Relaxed structures from a DFT study of C in place of Hf at the 180° domain wall on (010) in polar orthorhombic (Pca21) Hf0.5Zr0.5O2

They can include metastable forms and reference structures, such as a clean host or a free molecule. Learned potentials proposed many of the starting structures, and made any amorphous part.

The defect with the wall at one place (CHf27O112Zr28), relaxed in r2SCAN+rVV10:
168
Lattice="5.0629 5.2509 0 -5.0629 5.2509 0 0.001 0.0001 35.2089" pbc="T T T"
O -1.268 1.377 0.246
O -3.815 6.5 0.248
O 1.248 6.503 0.248
O -1.268 6.628 0.244
Hf 0.028 2.802 1.152
Zr -2.506 5.076 1.156
Zr 2.559 5.076 1.156
Hf 0.027 8.054 1.153
O 1.903 3.272 2.127
O 1.902 8.524 2.127
O -0.619 4.554 2.155
O -0.62 9.805 2.156
O -0.599 1.936 2.903
O -3.143 5.892 2.928
O 1.919 5.892 2.927
O -0.599 7.187 2.903
Zr -2.485 7.7 3.845
Zr 2.578 7.7 3.845
Hf 0.048 0.173 3.854
Hf 0.048 5.423 3.853
O -1.222 3.862 4.832
O -3.768 4.006 4.829
O 1.294 4.006 4.829
O -1.222 9.113 4.832
O 1.309 1.384 5.254
O -1.207 6.483 5.251
O 3.855 6.483 5.251
O 1.309 6.635 5.253
Hf 0.041 2.794 6.179
Zr -2.49 5.078 6.183
Zr 2.572 5.078 6.183
Hf 0.04 8.045 6.179
O 1.905 3.275 7.155
O -0.614 4.549 7.18
O 1.904 8.526 7.156
O -0.614 9.8 7.18
O -0.616 1.935 7.927
O -0.617 7.185 7.927
O -3.157 5.887 7.955
O 1.906 5.888 7.955
Hf 0.022 0.176 8.881
Hf 0.022 5.427 8.88
Zr -2.511 7.694 8.872
Zr 2.552 7.694 8.873
O 1.245 3.879 9.832
O -1.27 3.991 9.835
O 3.793 3.991 9.836
O 1.245 9.13 9.834
O 1.274 1.373 10.282
O -1.241 6.497 10.285
O 3.821 6.497 10.284
O 1.274 6.624 10.282
Hf -0.026 2.8 11.186
Zr -2.555 5.071 11.191
Zr 2.506 5.07 11.19
Hf -0.027 8.05 11.188
O -1.904 3.269 12.164
O 0.615 4.55 12.192
O -1.905 8.521 12.168
O 0.62 9.797 12.197
O 0.588 1.928 12.934
O 0.584 7.179 12.937
O -1.935 5.889 12.961
O 3.13 5.895 12.958
Hf -0.073 0.171 13.884
Hf -0.073 5.414 13.89
Zr -2.606 7.7 13.881
Zr 2.456 7.7 13.876
O 1.189 3.848 14.868
O -1.33 4.006 14.875
O 3.739 4.016 14.873
O 1.186 9.106 14.885
O 1.171 1.215 15.289
O -1.343 1.393 15.278
O 1.174 6.477 15.281
O -1.341 6.639 15.284
Hf -0.079 2.781 16.224
Zr -2.607 5.067 16.226
Zr 2.46 5.088 16.225
Hf -0.081 8.045 16.209
O -1.909 3.29 17.24
O 3.144 3.294 17.209
O 0.605 4.534 17.212
O 0.633 9.756 17.302
O 0.591 1.905 17.948
O 0.578 7.171 17.933
O -1.935 5.917 17.956
O 3.133 5.923 17.967
Hf -0.094 5.417 18.873
Zr -2.623 7.692 18.894
Zr 2.382 7.715 18.937
Hf -0.102 0.167 18.95
O 1.153 3.853 19.847
O -1.361 4.038 19.895
O 3.691 4.013 19.888
O 1.134 9.073 20.099
O 1.153 1.226 20.338
O 1.137 6.414 20.256
O -1.349 6.636 20.287
O 3.675 6.654 20.307
Hf -0.148 2.877 21.187
Zr 2.396 5.01 21.217
Zr -2.554 5.131 21.328
Hf -0.16 7.95 21.352
O 3.099 3.274 22.222
O -1.895 3.345 22.266
O 0.65 4.455 22.258
O 0.446 10.011 22.424
C -0.2 0.549 22.795
O 0.426 1.676 22.925
O 3.578 5.827 22.886
O -1.78 5.995 22.944
O 0.821 7.119 22.881
Hf 0.025 5.405 24.039
Zr 2.579 7.743 24.133
Zr -2.459 7.718 24.16
O 1.248 3.884 24.856
O -1.23 4.039 24.943
O -1.28 9.14 24.991
O 1.373 8.985 25.089
O 1.308 6.425 25.285
O -1.294 1.454 25.431
O -1.157 6.578 25.36
O -3.659 6.675 25.497
Hf 0.034 2.781 26.332
Zr -2.581 5.101 26.324
Zr 2.643 5.085 26.299
Hf 0.023 8.073 26.335
O 0.752 4.545 27.296
O -4.386 4.57 27.344
O -1.788 3.344 27.355
O -1.782 8.563 27.358
O 0.718 7.159 28.017
O 0.663 1.941 28.089
O -1.833 5.932 28.052
O 3.242 5.921 28.067
Hf -0.002 0.181 29.047
Hf 0.009 5.412 28.979
Zr -2.529 7.714 29.023
Zr 2.55 7.714 29.005
O 1.262 3.865 30.003
O -1.245 4.028 30.011
O 3.808 4.027 30.019
O 1.265 9.109 29.998
O -1.27 1.397 30.423
O -3.812 6.487 30.435
O 1.241 6.478 30.398
O -1.265 6.646 30.403
Hf -0.004 8.046 31.346
Hf -0.004 2.805 31.353
Zr -2.53 5.082 31.355
Zr 2.516 5.089 31.357
O -1.873 3.278 32.329
O -1.876 8.526 32.327
O 0.646 4.554 32.357
O 0.649 9.802 32.353
O 0.636 1.938 33.102
O -1.879 5.896 33.123
O 3.18 5.893 33.127
O 0.645 7.184 33.092
Hf -0.006 0.177 34.048
Zr -2.538 7.702 34.041
Zr 2.527 7.701 34.044
Hf -0.007 5.432 34.055
O -1.236 3.886 35.006
O -3.784 3.993 35.009
O 1.279 3.995 35.01
O -1.237 9.136 35.006

The defect with the wall at one place (CHf27O112Zr28), relaxed in r2SCAN+rVV10:
168
Lattice="5.0629 5.2509 0 -5.0629 5.2509 0 0.001 0.0001 35.2089" pbc="T T T"
O -1.209 1.367 0.229
O -3.755 6.495 0.227
O 1.308 6.496 0.228
O -1.209 6.618 0.228
Hf 0.091 2.793 1.149
Hf 0.091 8.043 1.149
Zr -2.441 5.063 1.15
Zr 2.62 5.063 1.151
O -3.093 3.259 2.118
O 1.971 3.257 2.114
O -0.551 4.541 2.141
O -0.557 9.787 2.148
O -0.526 1.911 2.884
O -3.071 5.885 2.906
O 1.993 5.88 2.907
O -0.524 7.162 2.885
Hf 0.138 0.151 3.85
Zr -2.39 7.686 3.839
Zr 2.668 7.685 3.844
Hf 0.137 5.397 3.853
O -1.12 3.828 4.821
O -3.67 3.999 4.828
O 1.398 3.988 4.826
O -1.113 9.08 4.844
O -1.11 1.192 5.239
O -1.112 6.454 5.232
O -3.656 6.621 5.231
O 1.403 6.619 5.232
Hf 0.146 2.755 6.188
Zr 2.673 5.04 6.193
Zr -2.392 5.062 6.19
Hf 0.147 8.014 6.188
O -3.073 3.268 7.161
O 1.977 3.257 7.189
O -0.546 4.503 7.173
O -0.578 9.721 7.276
O -0.52 1.869 7.895
O -3.066 5.905 7.93
O 1.985 5.894 7.898
O -0.517 7.137 7.895
Hf 0.165 5.356 8.848
Hf -4.879 5.381 8.919
Zr -2.332 7.683 8.911
Zr 2.702 7.661 8.857
O -1.076 3.784 9.833
O -3.621 3.962 9.823
O 1.454 3.994 9.831
O -1.052 9.03 10.133
O -1.069 6.389 10.196
O 1.419 6.582 10.24
O 3.961 6.38 10.26
O -3.61 6.6 10.294
Zr -2.307 4.996 11.151
Zr 2.601 5.061 11.218
Hf 0.156 2.726 11.285
Hf 0.25 7.907 11.315
O -2.945 3.195 12.116
O 1.971 3.269 12.23
O -0.523 4.529 12.172
O -0.02 9.743 12.643
O -0.755 7.105 12.85
O -0.562 1.881 12.877
O 1.87 5.895 12.873
O -3.236 5.68 13.035
C -4.138 4.807 13.436
Hf 0.041 5.428 13.942
Zr 2.843 7.536 13.893
Zr -2.528 7.719 14.054
O -3.919 4.228 14.567
O -1.284 3.914 14.842
O 1.256 4.066 14.91
O -1.351 8.963 15.067
O 1.282 6.715 15.184
O -1.194 6.444 15.27
O -1.257 1.375 15.49
O 1.391 1.508 15.453
Hf 0.009 2.835 16.27
Zr 2.63 5.127 16.25
Zr -2.539 5.184 16.281
Hf 0.005 8.034 16.27
O -3.213 3.363 17.099
O 1.814 3.408 17.337
O -0.714 4.59 17.27
O -0.613 9.832 17.284
O 1.848 6.017 17.948
O -0.691 7.2 17.936
O -0.618 1.99 18.034
O -3.175 5.952 18.042
Hf 0.036 5.455 18.946
Zr 2.569 7.769 18.908
Hf 0.028 0.221 18.978
Zr -2.526 7.769 18.968
O -1.227 3.905 19.935
O -3.765 4.053 19.906
O -1.226 9.151 19.936
O 1.284 4.083 19.96
O -1.238 1.291 20.343
O -1.204 6.522 20.332
O 1.306 6.701 20.31
O 1.292 1.434 20.37
Hf 0.03 2.846 21.299
Zr -2.487 5.123 21.29
Zr 2.573 5.132 21.302
Hf 0.047 8.084 21.285
O -3.152 3.316 22.251
O 1.908 3.319 22.265
O -0.619 4.596 22.291
O -0.603 9.851 22.276
O -0.611 1.97 23.029
O -0.608 7.223 23.022
O -3.145 5.931 23.057
O 1.904 5.941 23.05
Hf 0.043 0.211 23.994
Hf 0.037 5.465 24
Zr -2.493 7.735 23.984
Zr 2.57 7.739 23.986
O 1.268 3.917 24.939
O -1.246 4.027 24.947
O 3.819 4.027 24.942
O 1.269 9.166 24.938
O -1.218 1.284 25.385
O 1.299 1.405 25.386
O -1.216 6.535 25.388
O 1.301 6.657 25.386
Hf 0.009 2.83 26.311
Zr -2.522 5.104 26.314
Zr 2.542 5.103 26.312
Hf 0.009 8.081 26.311
O -1.866 3.296 27.273
O -4.403 4.579 27.301
O 0.66 4.579 27.301
O -1.865 8.547 27.272
O 0.646 1.955 28.047
O 0.645 7.206 28.047
O -1.87 5.915 28.072
O 3.193 5.915 28.071
Hf 0 0.191 29.015
Hf 0 5.441 29.015
Zr -2.53 7.72 29.004
Zr 2.533 7.719 29.004
O 1.267 3.875 29.981
O -1.248 4.022 29.979
O 3.814 4.022 29.979
O 1.267 9.126 29.981
O -1.257 1.398 30.401
O -3.802 6.497 30.397
O 1.261 6.496 30.397
O -1.257 6.649 30.401
Hf 0.011 2.804 31.344
Zr -2.522 5.088 31.347
Zr 2.541 5.088 31.347
Hf 0.011 8.055 31.344
O -1.851 3.281 32.307
O -4.392 4.557 32.333
O 0.671 4.557 32.333
O -1.851 8.533 32.308
O 0.679 1.936 33.078
O -1.84 5.894 33.106
O 3.223 5.894 33.106
O 0.679 7.187 33.078
Hf 0.042 0.177 34.048
Hf 0.041 5.428 34.048
Zr -2.488 7.696 34.038
Zr 2.575 7.695 34.038
O -1.178 3.874 34.987
O -3.727 3.99 34.994
O 1.335 3.99 34.992
O -1.177 9.126 34.988

The defect with the wall at one place (CHf27O112Zr28), relaxed in r2SCAN+rVV10:
168
Lattice="5.0629 5.2509 0 -5.0629 5.2509 0 0.001 0.0001 35.2089" pbc="T T T"
O -1.292 1.374 0.24
O -3.84 6.498 0.243
O 1.223 6.498 0.243
O -1.292 6.625 0.24
Hf 0.003 2.8 1.147
Hf 0.003 8.051 1.147
Zr -2.53 5.073 1.151
Zr 2.533 5.073 1.151
O 1.877 3.27 2.122
O 1.877 8.521 2.122
O -0.645 9.802 2.15
O -0.645 4.551 2.15
O -0.625 1.933 2.897
O -3.169 5.89 2.922
O 1.894 5.89 2.922
O -0.625 7.184 2.897
Hf 0.023 0.17 3.848
Hf 0.023 5.422 3.848
Zr -2.509 7.698 3.839
Zr 2.554 7.698 3.84
O -1.247 3.86 4.827
O -3.793 4.004 4.825
O 1.269 4.004 4.823
O -1.247 9.11 4.826
O 1.284 1.382 5.247
O -1.233 6.48 5.245
O 3.83 6.481 5.245
O 1.284 6.634 5.248
Hf 0.017 2.793 6.172
Zr -2.515 5.076 6.178
Zr 2.548 5.075 6.179
Hf 0.014 8.042 6.175
O 1.881 3.271 7.149
O -0.641 4.547 7.177
O 1.875 8.527 7.153
O -0.64 9.799 7.173
O -0.645 1.933 7.918
O -3.185 5.888 7.949
O 1.88 5.886 7.95
O -0.641 7.184 7.923
Hf -0.004 0.179 8.871
Hf -0.001 5.422 8.878
Zr -2.538 7.691 8.87
Zr 2.525 7.694 8.866
O 1.22 3.872 9.82
O -1.298 3.984 9.833
O 3.769 3.996 9.829
O 1.216 9.134 9.836
O 1.247 1.365 10.282
O -1.266 6.493 10.28
O 3.796 6.499 10.274
O 1.248 6.629 10.275
Hf -0.054 2.79 11.187
Zr -2.581 5.058 11.188
Zr 2.485 5.077 11.189
Hf -0.056 8.057 11.173
O 3.129 3.272 12.149
O -1.923 3.269 12.182
O 0.593 4.556 12.155
O 0.617 9.777 12.241
O 0.569 1.923 12.935
O -1.957 5.898 12.943
O 0.556 7.192 12.922
O 3.112 5.907 12.952
Hf -0.09 5.422 13.838
Hf -0.098 0.171 13.915
Zr -2.619 7.687 13.859
Zr 2.388 7.708 13.902
O 1.162 3.859 14.803
O 3.699 4.003 14.844
O -1.353 4.028 14.851
O 1.142 9.079 15.056
O 1.145 6.418 15.225
O 1.162 1.231 15.305
O -1.341 6.63 15.255
O 3.684 6.646 15.275
Hf -0.138 2.876 16.146
Zr 2.406 5.005 16.177
Zr -2.546 5.128 16.29
Hf -0.15 7.95 16.312
O -1.89 3.341 17.224
O 3.104 3.271 17.18
O 0.656 4.455 17.216
O 0.45 10.013 17.381
C -0.198 0.549 17.757
O 0.822 7.12 17.846
O 0.426 1.677 17.888
O 3.581 5.822 17.851
O -1.777 5.99 17.908
Hf 0.033 5.403 19
Zr -2.45 7.716 19.12
Zr 2.587 7.74 19.093
O 1.256 3.881 19.815
O -1.222 4.036 19.904
O 1.381 8.981 20.05
O -1.271 9.137 19.953
O 1.317 6.422 20.246
O -1.148 6.575 20.321
O -1.286 1.453 20.393
O -3.649 6.672 20.458
Hf 0.043 2.778 21.294
Zr -2.571 5.099 21.285
Zr 2.652 5.083 21.259
Hf 0.033 8.069 21.296
O -1.775 3.343 22.319
O 0.765 4.54 22.259
O -4.372 4.563 22.309
O -1.769 8.563 22.322
O 0.673 1.936 23.049
O -1.823 5.93 23.012
O 3.252 5.919 23.026
O 0.728 7.153 22.976
Hf 0.015 5.407 23.94
Hf 0.005 0.177 24.007
Zr -2.522 7.712 23.984
Zr 2.556 7.712 23.966
O 1.269 3.856 24.97
O -1.238 4.03 24.979
O 3.815 4.029 24.987
O 1.271 9.101 24.966
O -1.264 1.401 25.38
O -3.807 6.476 25.392
O 1.247 6.467 25.355
O -1.259 6.65 25.361
Hf 0.006 2.798 26.318
Zr -2.521 5.082 26.32
Zr 2.525 5.09 26.322
Hf 0.006 8.039 26.311
O -1.835 3.291 27.315
O 0.684 4.531 27.345
O -1.839 8.54 27.314
O 0.687 9.78 27.341
O 0.661 1.915 28.045
O 0.671 7.16 28.035
O -1.852 5.913 28.064
O 3.207 5.91 28.068
Hf -0.017 0.164 29.012
Hf -0.018 5.418 29.018
Zr -2.551 7.708 29.004
Zr 2.514 7.706 29.006
O 1.241 3.854 30.004
O -1.275 4.015 30
O 3.788 4.015 30
O 1.241 9.102 30.003
O -1.292 1.389 30.413
O -3.839 6.477 30.411
O 1.224 6.48 30.411
O -1.292 6.64 30.411
Hf -0.029 2.793 31.345
Zr -2.561 5.079 31.35
Zr 2.503 5.079 31.349
Hf -0.03 8.045 31.345
O -1.898 3.274 32.323
O 0.62 4.551 32.349
O -1.898 8.525 32.323
O 0.62 9.801 32.349
O 0.616 1.932 33.093
O -1.907 5.891 33.12
O 3.156 5.891 33.121
O 0.616 7.183 33.093
Hf -0.032 0.175 34.046
Hf -0.032 5.426 34.046
Zr -2.562 7.697 34.038
Zr 2.501 7.697 34.038
O -1.261 3.882 35.001
O -3.809 3.991 35.004
O 1.254 3.991 35.004
O -1.261 9.133 35.001

The defect with the wall at one place (CHf27O112Zr28), relaxed in r2SCAN+rVV10:
168
Lattice="5.0629 5.2509 0 -5.0629 5.2509 0 0.001 0.0001 35.2089" pbc="T T T"
O -1.295 1.374 0.24
O -3.842 6.499 0.242
O 1.22 6.499 0.242
O -1.295 6.625 0.239
Hf -0.001 2.799 1.147
Hf -0.001 8.05 1.147
Zr -2.533 5.073 1.151
Zr 2.53 5.073 1.151
O 1.871 3.271 2.124
O 1.872 8.521 2.123
O -0.651 4.549 2.152
O -0.651 9.8 2.152
O -0.629 1.932 2.896
O -3.174 5.89 2.92
O 1.889 5.89 2.921
O -0.63 7.183 2.896
Hf 0.02 0.168 3.848
Hf 0.02 5.42 3.847
Zr -2.512 7.698 3.838
Zr 2.551 7.698 3.839
O -1.251 3.854 4.833
O -3.797 4.007 4.83
O 1.265 4.007 4.83
O -1.251 9.105 4.832
O 1.281 1.388 5.244
O -1.236 6.472 5.241
O 3.827 6.473 5.242
O 1.281 6.639 5.245
Hf 0.009 2.787 6.176
Zr -2.522 5.078 6.181
Zr 2.54 5.078 6.181
Hf 0.007 8.037 6.177
O 1.846 3.286 7.172
O -0.677 4.526 7.202
O 1.842 8.54 7.175
O -0.674 9.779 7.199
O -0.664 1.911 7.904
O -3.209 5.902 7.931
O 1.854 5.901 7.93
O -0.667 7.163 7.903
Hf 0.009 0.163 8.875
Hf 0.006 5.413 8.879
Zr -2.526 7.698 8.869
Zr 2.539 7.698 8.865
O -1.265 3.844 9.864
O -3.802 4.008 9.868
O 1.254 4.005 9.858
O -1.257 9.102 9.857
O 1.272 1.379 10.278
O -1.247 6.472 10.268
O 3.82 6.473 10.27
O 1.273 6.644 10.271
Hf -0.001 2.778 11.214
Zr -2.529 5.074 11.213
Zr 2.538 5.075 11.207
Hf 0.002 8.049 11.202
O 1.865 3.265 12.174
O -0.656 4.54 12.186
O 1.831 8.544 12.233
O -0.654 9.806 12.211
O 1.854 5.906 12.949
O -0.679 7.18 12.928
O -0.663 1.932 12.973
O -3.197 5.869 13.002
Hf -0.01 0.165 13.93
Hf -0.015 5.445 13.862
Zr -2.556 7.683 13.89
Zr 2.482 7.693 13.939
O 1.201 3.893 14.794
O -1.312 4.008 14.84
O 3.741 3.978 14.831
O 1.181 9.132 15.04
O 1.234 1.399 15.337
O -1.264 6.494 15.294
O 3.769 6.48 15.313
O 1.217 6.588 15.266
Hf -0.101 2.888 16.146
Zr 2.453 4.985 16.17
Zr -2.524 5.122 16.299
Hf -0.106 7.961 16.301
O 3.107 3.25 17.156
O -1.9 3.312 17.197
O 0.655 4.48 17.199
O 0.431 10.04 17.348
C -0.225 0.559 17.766
O 0.386 1.689 17.913
O 3.556 5.802 17.892
O 0.772 7.154 17.889
O -1.816 5.959 17.95
Hf 0.034 5.407 19.006
Zr -2.443 7.71 19.123
Zr 2.591 7.739 19.099
O 1.262 3.884 19.806
O -1.216 4.03 19.902
O -1.265 9.131 19.954
O 1.388 8.984 20.053
O 1.324 6.422 20.251
O -1.141 6.571 20.335
O -1.283 1.453 20.405
O -3.642 6.677 20.462
Hf 0.05 2.78 21.294
Zr -2.566 5.098 21.287
Zr 2.659 5.082 21.262
Hf 0.039 8.07 21.298
O -1.771 3.346 22.321
O 0.769 4.542 22.257
O -4.37 4.567 22.309
O -1.764 8.563 22.325
O -1.821 5.93 23.016
O 3.254 5.919 23.03
O 0.732 7.155 22.979
O 0.675 1.938 23.05
Hf 0.019 5.408 23.941
Hf 0.008 0.178 24.009
Zr -2.519 7.713 23.986
Zr 2.56 7.713 23.967
O 1.272 3.858 24.97
O -1.235 4.031 24.98
O 3.818 4.03 24.989
O 1.274 9.103 24.967
O -1.26 1.402 25.382
O -3.803 6.478 25.394
O 1.25 6.469 25.357
O -1.255 6.651 25.362
Hf 0.008 2.8 26.319
Zr -2.518 5.083 26.32
Zr 2.528 5.091 26.323
Hf 0.008 8.04 26.311
O -1.833 3.292 27.316
O 0.687 4.533 27.346
O -1.837 8.541 27.315
O 0.69 9.781 27.342
O 0.663 1.916 28.046
O 0.672 7.161 28.035
O -1.85 5.915 28.065
O 3.209 5.912 28.069
Hf -0.016 0.165 29.012
Hf -0.017 5.419 29.019
Zr -2.55 7.709 29.004
Zr 2.515 7.707 29.006
O 1.241 3.854 30.004
O -1.275 4.016 30
O 3.788 4.016 30
O 1.241 9.103 30.003
O -1.292 1.389 30.413
O -3.838 6.479 30.411
O 1.224 6.481 30.411
O -1.292 6.641 30.411
Hf -0.029 2.794 31.345
Zr -2.562 5.079 31.35
Zr 2.503 5.079 31.35
Hf -0.03 8.046 31.346
O -1.899 3.274 32.323
O 0.619 4.551 32.349
O -1.899 8.526 32.323
O 0.619 9.802 32.349
O 0.614 1.933 33.093
O -1.909 5.892 33.12
O 3.154 5.891 33.121
O 0.614 7.184 33.093
Hf -0.034 0.175 34.046
Hf -0.034 5.426 34.046
Zr -2.564 7.698 34.038
Zr 2.499 7.698 34.037
O -1.264 3.882 35.001
O -3.811 3.991 35.004
O 1.251 3.991 35.004
O -1.264 9.133 35.001

The defect with the wall at one place (CHf27O112Zr28), relaxed in r2SCAN+rVV10:
168
Lattice="5.0629 5.2509 0 -5.0629 5.2509 0 0.001 0.0001 35.2089" pbc="T T T"
O -1.241 1.374 0.237
O -3.788 6.498 0.239
O 1.274 6.497 0.239
O -1.241 6.625 0.237
Hf 0.06 2.8 1.142
Zr -2.473 5.071 1.145
Zr 2.59 5.071 1.145
Hf 0.06 8.051 1.142
O -3.123 3.269 2.119
O 1.94 3.269 2.119
O -0.582 4.549 2.148
O -0.582 9.8 2.149
O -0.55 1.928 2.89
O -3.093 5.892 2.914
O 1.969 5.892 2.914
O -0.55 7.179 2.89
Hf 0.109 0.166 3.842
Hf 0.109 5.417 3.841
Zr -2.422 7.7 3.832
Zr 2.641 7.699 3.831
O -1.153 3.851 4.827
O -3.699 4.009 4.827
O 1.363 4.009 4.825
O -1.152 9.102 4.829
O -1.138 1.221 5.237
O -1.138 6.473 5.236
O -3.684 6.639 5.238
O 1.379 6.639 5.238
Hf 0.113 2.787 6.17
Zr -2.416 5.076 6.175
Zr 2.644 5.077 6.175
Hf 0.114 8.037 6.171
O -3.108 3.287 7.174
O 1.954 3.286 7.171
O -0.563 4.528 7.196
O -0.568 9.775 7.2
O -0.544 1.907 7.895
O -3.084 5.908 7.92
O 1.98 5.903 7.923
O -0.54 7.158 7.897
Hf 0.143 0.163 8.866
Hf 0.143 5.406 8.872
Zr -2.385 7.702 8.857
Zr 2.677 7.701 8.862
O -1.115 3.838 9.857
O -3.665 4.021 9.863
O 1.404 4.011 9.865
O -1.112 9.096 9.872
O -1.095 1.208 10.268
O -1.098 6.47 10.26
O -3.643 6.646 10.258
O 1.417 6.642 10.262
Hf 0.155 2.777 11.209
Zr -2.384 5.086 11.21
Zr 2.684 5.065 11.212
Hf 0.157 8.041 11.194
O -3.071 3.291 12.195
O 1.986 3.285 12.225
O -0.532 4.53 12.199
O -0.556 9.754 12.284
O -0.515 1.9 12.932
O 2.006 5.915 12.938
O -0.508 7.167 12.917
O -3.059 5.919 12.952
Hf -4.885 5.412 13.935
Hf 0.167 5.415 13.858
Zr -2.309 7.707 13.921
Zr 2.7 7.689 13.877
O -1.079 3.852 14.832
O -3.613 4.006 14.875
O 1.436 4.033 14.87
O -1.056 9.07 15.073
O -1.062 6.412 15.245
O -1.079 1.225 15.316
O -3.601 6.641 15.298
O 1.425 6.631 15.271
Hf 0.227 2.875 16.166
Zr -2.32 5 16.209
Zr 2.633 5.125 16.304
Hf 0.237 7.949 16.332
O -3.021 3.265 17.21
O 1.991 3.331 17.221
O -0.569 4.445 17.242
O -0.349 10.014 17.378
C 0.29 0.545 17.777
O -0.337 1.672 17.902
O -3.49 5.814 17.903
O 1.856 5.975 17.927
O -0.738 7.115 17.869
Hf 0.025 5.421 19.026
Zr 2.543 7.671 19.139
Zr -2.499 7.781 19.111
O 1.212 3.927 19.867
O -1.273 4.013 19.854
O 3.733 3.902 19.963
O 1.318 8.986 20.025
O -1.231 6.491 20.302
O 1.231 6.533 20.338
O -1.317 1.396 20.437
O 1.377 1.482 20.45
Hf -0.007 2.788 21.301
Zr -2.631 5.092 21.261
Zr 2.591 5.09 21.289
Hf -0.025 8.074 21.297
O -1.853 3.338 22.294
O 0.69 4.555 22.27
O -1.842 8.564 22.315
O 0.617 9.827 22.289
O -1.886 5.926 23.01
O 0.654 7.185 23.007
O 0.61 1.947 23.055
O 3.181 5.914 23.061
Hf -0.035 0.181 24.009
Hf -0.031 5.424 23.95
Zr -2.562 7.708 23.987
Zr 2.515 7.719 23.97
O 1.237 3.865 24.969
O -1.273 4.03 24.973
O 3.784 4.026 24.984
O 1.239 9.114 24.965
O -1.292 1.404 25.388
O -3.837 6.481 25.391
O 1.218 6.479 25.365
O -1.292 6.652 25.366
Hf -0.017 2.801 26.317
Zr -2.546 5.087 26.322
Zr 2.502 5.094 26.32
Hf -0.018 8.043 26.312
O -1.854 3.297 27.313
O 0.666 4.536 27.342
O -1.857 8.545 27.312
O 0.669 9.783 27.338
O 0.654 1.921 28.044
O 0.66 7.169 28.038
O -1.86 5.914 28.066
O 3.198 5.911 28.07
Hf -0.017 0.17 29.012
Hf -0.016 5.423 29.018
Zr -2.548 7.709 29.005
Zr 2.516 7.707 29.006
O 1.25 3.858 30.001
O -1.266 4.016 29.997
O 3.797 4.015 29.998
O 1.25 9.108 30
O -1.282 1.391 30.412
O -3.829 6.48 30.409
O 1.234 6.482 30.41
O -1.282 6.643 30.411
Hf -0.012 2.794 31.344
Zr -2.545 5.082 31.349
Zr 2.519 5.082 31.349
Hf -0.012 8.046 31.344
O -1.872 3.277 32.321
O 0.647 4.55 32.346
O -1.873 8.529 32.321
O 0.646 9.801 32.346
O 0.651 1.935 33.09
O -1.871 5.89 33.118
O 3.192 5.89 33.118
O 0.651 7.186 33.09
Hf 0.011 0.177 34.045
Hf 0.011 5.428 34.045
Zr -2.518 7.696 34.037
Zr 2.545 7.696 34.037
O -1.211 3.88 34.997
O -3.759 3.992 34.999
O 1.304 3.992 34.999
O -1.211 9.131 34.997
